Relaxed surfaces of ScMn4N5 (Immm)

Miller indices refer to the conventional cell with roughly a = 3.0 Å, b = 4.3 Å, c = 14.9 Å. A slab's termination, or an adsorbate's site, needn't be the most stable one. Unless it was free, the lattice is the bulk crystal's, which may come from another functional.

A (010) slab (40 Mn, 50 N and 10 Sc atoms), relaxed in r2SCAN:
100
Lattice="5.9832 0 0 -2.7498 14.893 0 0 0 23.5588" pbc="T T F"
Mn 0.111 5.962 7.41
Mn 3.103 5.962 7.41
N -1.375 7.447 7.412
N 1.617 7.447 7.412
Mn 0.13 8.931 7.41
Mn 3.122 8.931 7.41
Sc 0 0 7.488
Sc 2.992 0 7.488
N 1.515 1.603 7.488
N 4.506 1.603 7.488
Mn 0.048 3.036 7.496
Mn 3.039 3.036 7.496
N 1.559 4.438 7.544
N 4.55 4.438 7.544
N -1.317 10.455 7.544
N 1.675 10.455 7.544
Mn 0.194 11.857 7.496
Mn 3.186 11.857 7.496
N -1.273 13.29 7.488
N 1.719 13.29 7.488
N 0 0 9.591
N 2.992 0 9.591
Mn 1.483 1.543 9.615
Mn 4.474 1.543 9.615
Mn 1.569 4.46 9.64
Mn 4.561 4.46 9.64
Sc -1.375 7.447 9.62
Sc 1.617 7.447 9.62
Mn -1.328 10.433 9.64
Mn 1.664 10.433 9.64
Mn -1.241 13.35 9.615
Mn 1.751 13.35 9.615
N 0.039 3.028 9.727
N 3.03 3.028 9.727
N 0.114 5.87 9.707
N 3.105 5.87 9.707
N 0.128 9.023 9.707
N 3.12 9.023 9.707
N 0.203 11.865 9.727
N 3.195 11.865 9.727
Sc 0 0 11.779
Sc 2.992 0 11.779
N 1.5 1.571 11.779
N 4.492 1.571 11.779
Mn 0.057 3.002 11.779
Mn 3.048 3.002 11.779
N 1.588 4.445 11.779
N 4.58 4.445 11.779
Mn 0.137 5.929 11.779
Mn 3.128 5.929 11.779
N -1.375 7.447 11.779
N 1.617 7.447 11.779
Mn 0.105 8.964 11.779
Mn 3.097 8.964 11.779
N -1.346 10.448 11.779
N 1.645 10.448 11.779
Mn 0.185 11.891 11.779
Mn 3.177 11.891 11.779
N -1.258 13.322 11.779
N 1.733 13.322 11.779
N 0.039 3.028 13.832
N 3.03 3.028 13.832
N 0.203 11.865 13.832
N 3.195 11.865 13.832
Mn 1.483 1.543 13.944
Mn 4.474 1.543 13.944
Mn 1.569 4.46 13.918
Mn 4.561 4.46 13.918
N 0.114 5.87 13.852
N 3.105 5.87 13.852
Sc -1.375 7.447 13.939
Sc 1.617 7.447 13.939
N 0.128 9.023 13.852
N 3.12 9.023 13.852
Mn -1.328 10.433 13.918
Mn 1.664 10.433 13.918
Mn -1.241 13.35 13.944
Mn 1.751 13.35 13.944
N 0 0 13.968
N 2.992 0 13.968
N 1.559 4.438 16.015
N 4.55 4.438 16.015
N -1.317 10.455 16.015
N 1.675 10.455 16.015
Sc 0 0 16.071
Sc 2.992 0 16.071
N 1.515 1.603 16.071
N 4.506 1.603 16.071
Mn 0.048 3.036 16.063
Mn 3.039 3.036 16.063
Mn 0.111 5.962 16.149
Mn 3.103 5.962 16.149
N -1.375 7.447 16.147
N 1.617 7.447 16.147
Mn 0.13 8.931 16.149
Mn 3.122 8.931 16.149
Mn 0.194 11.857 16.063
Mn 3.186 11.857 16.063
N -1.273 13.29 16.071
N 1.719 13.29 16.071

A (105) slab (24 Mn, 30 N and 6 Sc atoms), relaxed in r2SCAN:
60
Lattice="4.3294 0 0 -2.1647 10.64 0 0 0 25.5242" pbc="T T F"
N 0 8.393 7.438
Sc 0 10.625 7.443
Mn 0 6.3 7.536
Mn 2.165 8.436 7.496
N 2.165 10.632 7.507
Mn 0 2.114 7.612
N 2.165 2.179 7.596
N 0 4.209 7.62
Mn 2.165 4.217 7.632
N 2.165 6.282 7.573
N 2.165 0.021 9.605
Mn 2.165 2.091 9.631
Mn 0 4.187 9.633
N 0 6.248 9.609
Mn 2.165 6.319 9.592
Sc 0 8.465 9.594
Mn 2.165 10.598 9.602
N 0 2.112 9.691
N 2.165 4.16 9.684
N 2.165 8.458 9.675
N 0 4.123 11.64
Mn 0 2.028 11.701
N 2.165 2.024 11.694
Mn 2.165 4.177 11.695
Sc 0 6.336 11.727
N 2.165 6.333 11.715
Mn 0 10.596 11.727
N 2.165 10.598 11.721
N 0 8.523 11.794
Mn 2.165 8.471 11.751
N 0 1.984 13.73
Mn 2.165 2.036 13.773
Sc 0 4.171 13.797
N 2.165 4.174 13.809
Mn 2.165 6.33 13.829
Mn 0 8.479 13.823
N 2.165 8.483 13.831
N 0 10.549 13.803
Mn 2.165 10.551 13.797
N 0 6.384 13.884
N 2.165 2.049 15.849
N 2.165 6.347 15.84
N 0 8.395 15.834
Sc 0 2.042 15.931
Mn 2.165 4.189 15.933
N 0 4.259 15.915
Mn 0 6.32 15.891
Mn 2.165 8.416 15.893
Mn 0 10.549 15.922
N 2.165 10.486 15.918
N 0 6.299 17.904
Mn 2.165 6.291 17.892
N 2.165 8.328 17.928
Mn 0 8.393 17.912
Mn 2.165 2.072 18.028
Mn 0 4.207 17.988
N 2.165 4.225 17.951
N 0 10.516 18.017
N 0 2.115 18.086
Sc 2.165 10.522 18.081

A (011) slab (24 Mn, 30 N and 6 Sc atoms), relaxed in r2SCAN:
60
Lattice="5.9832 0 0 1.6167 7.7548 0 0 0 27.3719" pbc="T T F"
N 2.986 1.074 7.543
Mn 1.654 2.249 8.041
Mn 4.396 2.251 8.011
N 6.024 3.465 8.407
N 3.039 3.614 8.482
Mn 1.543 4.85 8.802
Mn 4.577 4.857 8.783
N 3.073 6.163 9.177
N 6.076 6.167 9.192
Sc 4.591 7.723 9.294
Sc 1.598 7.656 9.538
N 1.475 1.488 9.948
N 4.507 1.481 10.007
Mn 6.022 2.839 10.393
Mn 3.051 2.868 10.465
N 1.56 4.196 10.891
N 4.595 4.218 10.895
Mn 3.158 5.678 11.198
Mn 6.095 5.673 11.205
N 1.604 7.14 11.578
N 4.598 7.151 11.59
Mn 1.493 0.83 11.995
Mn 4.446 0.828 11.995
N 3.021 2.261 12.473
N 6.014 2.263 12.475
Mn 1.565 3.664 12.868
Mn 4.572 3.66 12.887
N 3.114 5.037 13.229
N 6.101 5.035 13.256
Sc 1.619 6.543 13.689
Sc 4.607 6.551 13.684
N 1.495 0.302 14.143
N 4.491 0.304 14.116
Mn 3.044 1.676 14.505
Mn 6.02 1.68 14.486
N 1.589 3.078 14.9
N 4.578 3.077 14.897
Mn 3.116 4.51 15.378
Mn 6.146 4.511 15.377
N 1.628 5.944 15.783
N 4.621 5.954 15.794
Mn 3.068 7.417 16.174
Mn 6.114 7.421 16.167
N 3.049 1.143 16.481
N 5.997 1.122 16.478
Mn 1.558 2.472 16.908
Mn 4.57 2.501 16.98
N 3.134 3.852 17.425
N 6.085 3.859 17.366
Sc 4.627 5.439 17.834
Sc 1.634 5.372 18.078
N 3.153 6.932 18.195
N 6.133 6.928 18.18
Mn 3.066 0.49 18.571
Mn 6.015 0.483 18.589
N 1.57 1.726 18.89
N 4.568 1.875 18.966
Mn 2.955 3.092 19.331
Mn 6.197 3.089 19.361
N 1.623 4.266 19.83
